Relaxed crystal structures

Cu3SbS3 (P212121), relaxed in r2SCAN:
{"group": "P2_12_12_1", "cell": {"a": 6.503, "b": 8.031, "c": 10.268}, "sites": [["Cu", "4a", 0.0141, 0.0757, 0.0368], ["Cu", "4a", 0.0578, 0.6692, 0.0935], ["Cu", "4a", 0.1315, 0.8685, 0.4141], ["Sb", "4a", 0.1142, 0.7267, 0.7636], ["S", "4a", 0.1, 0.3164, 0.9263], ["S", "4a", 0.0988, 0.3379, 0.5553], ["S", "4a", 0.123, 0.0498, 0.2472]]}

Ga4SnSb2Te (I-42m), relaxed in HSEsol:
{"group": "I-42m", "cell": {"a": 6.102, "c": 12.262}, "sites": [["Ga", "8i", 0.2409, 0.2409, 0.1265], ["Sn", "2a", 0, 0, 0], ["Sb", "4d", 0, 0.5, 0.25], ["Te", "2b", 0, 0, 0.5]]}

Sn2Sb2Se5 (P-3m1), relaxed in r2SCAN:
{"group": "P-3m1", "cell": {"a": 4.133, "c": 16.96}, "sites": [["Sn", "2d", "1/3", "2/3", 0.107], ["Sb", "2c", 0, 0, 0.322], ["Se", "1a", 0, 0, 0], ["Se", "2d", "1/3", "2/3", 0.4089], ["Se", "2d", "1/3", "2/3", 0.7892]]}

Sn2Sb2Se5 (Pnma), relaxed in r2SCAN:
{"group": "Pnma", "cell": {"a": 20.841, "b": 4.104, "c": 12.126}, "sites": [["Sb", "4c", 0.6316, 0.25, 0.8759], ["Sb", "4c", 0.5293, 0.25, 0.2138], ["Sn", "4c", 0.4103, 0.25, 0.5101], ["Sn", "4c", 0.2996, 0.25, 0.8423], ["Se", "4c", 0.6721, 0.75, 0.7527], ["Se", "4c", 0.5755, 0.75, 0.0753], ["Se", "4c", 0.4779, 0.75, 0.3706], ["Se", "4c", 0.3663, 0.75, 0.6746], ["Se", "4c", 0.2688, 0.75, 0.998]]}
